Relaxed point defects in SeTeBe2 (Pna21)

Each is one defect in a periodic cell, named by the atoms that it adds and removes. Nearby atoms may have rearranged, and its site needn't be the most stable one. Unless it was free, the lattice is the bulk crystal's, which may come from another functional.

One interstitial H atom (Be32HSe16Te16, charge +1), loosely relaxed in r2SCAN:
65
Lattice="-6.6029 -7.6266 6.2973 6.6029 -7.6266 6.2973 -6.6029 7.6266 6.2973" pbc="T T T"
Be 0.622 -2.761 2.396
Se -0.538 -0.975 3.124
Be -3.786 -2.94 5.386
Be -0.483 -0.846 5.394
Be 2.644 -6.555 5.564
Be -3.966 -6.545 5.583
Be -0.651 -4.858 5.564
Be -3.961 1.063 5.565
Se -6.114 -6.665 6.249
Se 0.503 -6.657 6.263
Se 3.808 -4.758 6.273
Se -2.798 -4.75 6.271
Te -6.045 -2.859 6.278
Te 0.562 -2.861 6.273
Te -2.739 -0.93 6.271
Se -6.1 0.968 6.269
Se -2.802 2.863 6.268
Te -6.04 4.76 6.263
Be -6.261 -6.826 8.457
Be 0.464 -6.762 8.509
Be 3.755 -4.668 8.521
Be -2.825 -4.514 8.503
Be -6.143 0.858 8.529
Be -2.842 2.953 8.525
Be -2.474 -8.998 8.594
Be 0.678 -10.427 8.702
Be 3.923 -8.673 8.71
Be 0.638 -2.761 8.711
Be -5.96 -2.729 8.709
Be -2.65 -1.004 8.709
H -2.749 -7.477 9.249
Se -3.835 -10.481 9.427
Se 2.79 -10.473 9.428
Se -0.465 -8.612 9.42
Te 2.715 -6.669 9.421
Te -7.155 -4.758 9.433
Te -0.601 -4.767 9.424
Se -3.826 -2.774 9.427
Se -7.133 -0.952 9.413
Se -0.518 -0.963 9.42
Te -3.885 0.967 9.423
Te -7.177 2.871 9.425
Te -4.065 -6.4 9.503
Be -3.782 -10.576 11.697
Be -0.474 -8.471 11.697
Be -10.389 -2.966 11.667
Be -3.774 -2.93 11.693
Be -0.489 -0.861 11.67
Be -7.069 -0.842 11.669
Be -0.665 -12.475 11.863
Be -7.265 -4.859 11.885
Be -0.661 -4.866 11.872
Be -3.984 -6.523 11.988
Te -2.747 -8.544 12.547
Se -6.121 -6.657 12.601
Se -2.793 -4.739 12.597
Te -6.035 -2.862 12.565
Te -9.339 -0.94 12.559
Te -2.74 -0.923 12.573
Be -6.146 -6.776 14.859
Be -2.831 -4.653 14.854
Be -2.669 -8.667 15.008
Se -3.814 -10.482 15.707
Te -3.879 -6.673 15.736
Te -7.187 -4.757 15.724

One interstitial H atom (Be32HSe16Te16, charge -1), loosely relaxed in r2SCAN:
65
Lattice="-6.6029 -7.6266 6.2973 6.6029 -7.6266 6.2973 -6.6029 7.6266 6.2973" pbc="T T T"
Be 0.61 -2.795 2.476
Se -0.513 -0.978 3.15
Be -3.774 -2.968 5.395
Be -0.466 -0.868 5.403
Be -0.657 -4.861 5.542
Be -3.96 -6.58 5.595
Be 2.654 -6.584 5.607
Be -3.944 1.027 5.568
Te -6.053 -2.918 6.227
Se -6.087 0.924 6.233
Se -6.097 -6.691 6.304
Se 0.51 -6.669 6.299
Se -2.792 -4.783 6.292
Se 3.815 -4.794 6.312
Te 0.573 -2.882 6.303
Te -2.707 -0.957 6.308
Se -2.791 2.83 6.297
Te -6.036 4.736 6.314
H -5.102 -0.965 7.892
Be -5.8 0.212 8.343
Be -5.665 -2.149 8.483
Be -6.168 -6.779 8.587
Be 0.468 -6.796 8.55
Be -2.838 -4.671 8.552
Be 3.814 -4.696 8.586
Be -2.838 2.968 8.557
Be 0.656 -10.401 8.724
Be -2.681 -8.688 8.736
Be 3.956 -8.7 8.75
Be 0.665 -2.793 8.741
Be -2.558 -1.046 8.773
Se 2.79 -10.493 9.436
Se -0.535 -8.608 9.408
Te 2.727 -6.703 9.431
Te -7.157 -4.78 9.433
Te -0.575 -4.782 9.445
Te -7.141 2.838 9.439
Se -3.825 -10.482 9.454
Te -3.88 -6.686 9.455
Se -3.745 -2.832 9.45
Se -7.238 -0.98 9.54
Se -0.442 -0.976 9.455
Te -3.804 0.948 9.48
Be -0.464 -8.513 11.648
Be -3.773 -10.612 11.714
Be -10.385 -2.993 11.709
Be -3.769 -2.97 11.704
Be -0.456 -0.876 11.715
Be -7.262 -4.905 11.834
Be -7.084 -0.864 11.755
Be -0.664 -12.541 11.875
Be -3.95 -6.581 11.894
Be -0.651 -4.885 11.897
Te -2.729 -8.589 12.585
Se -6.088 -6.684 12.594
Se -2.785 -4.782 12.598
Te -6.032 -2.893 12.587
Te -9.359 -0.967 12.597
Te -2.722 -0.961 12.607
Be -6.111 -6.779 14.851
Be -2.771 -4.666 14.876
Be -2.698 -8.695 15.031
Se -3.818 -10.509 15.747
Te -3.869 -6.673 15.75
Te -7.173 -4.773 15.723

One interstitial H atom (Be32HSe16Te16, atomic moments summing to 0.6 μB), loosely relaxed in r2SCAN:
65
Lattice="-6.6029 -7.6266 6.2973 6.6029 -7.6266 6.2973 -6.6029 7.6266 6.2973" pbc="T T T"
Be 0.649 -2.744 2.405
Se -0.516 -0.946 3.13
Be -3.773 -2.959 5.391
Be -0.479 -0.839 5.394
Be -3.948 -6.567 5.603
Be 2.648 -6.552 5.563
Be -0.646 -4.859 5.566
Be -3.957 1.069 5.559
Se -6.103 -6.657 6.274
Se 0.509 -6.663 6.262
Se -2.786 -4.759 6.284
Se 3.803 -4.751 6.268
Te -6.038 -2.865 6.279
Te 0.563 -2.857 6.273
Te -2.741 -0.932 6.266
Se -6.092 0.969 6.264
Se -2.807 2.867 6.271
Te -6.031 4.77 6.266
Be 0.47 -6.797 8.517
Be -6.255 -6.732 8.516
Be 3.705 -4.627 8.521
Be -2.852 -4.548 8.53
Be -6.132 0.851 8.524
Be -2.84 2.953 8.531
Be 0.724 -10.432 8.706
Be -2.436 -8.96 8.654
Be 3.95 -8.665 8.719
Be 0.611 -2.758 8.715
Be -5.97 -2.733 8.715
Be -2.656 -0.999 8.709
H -2.931 -7.773 9.203
Se -3.82 -10.515 9.412
Se 2.829 -10.48 9.433
Se -0.382 -8.657 9.417
Te 2.721 -6.662 9.417
Te -0.603 -4.787 9.415
Te -7.263 -4.705 9.42
Se -3.821 -2.757 9.424
Se -0.53 -0.957 9.432
Se -7.138 -0.945 9.407
Te -3.878 0.964 9.42
Te -7.152 2.868 9.423
Te -4.145 -6.283 9.541
Be -3.78 -10.578 11.667
Be -0.46 -8.479 11.672
Be -10.38 -2.948 11.66
Be -3.764 -2.941 11.684
Be -7.082 -0.849 11.669
Be -0.485 -0.845 11.689
Be -0.658 -12.484 11.864
Be -3.998 -6.49 11.928
Be -7.276 -4.856 11.869
Be -0.651 -4.861 11.862
Te -2.751 -8.534 12.503
Se -6.127 -6.652 12.608
Se -2.774 -4.738 12.608
Te -6.022 -2.869 12.556
Te -9.329 -0.959 12.579
Te -2.741 -0.924 12.578
Be -6.141 -6.78 14.86
Be -2.805 -4.655 14.859
Be -2.675 -8.658 14.971
Se -3.858 -10.445 15.698
Te -3.87 -6.67 15.736
Te -7.172 -4.766 15.722
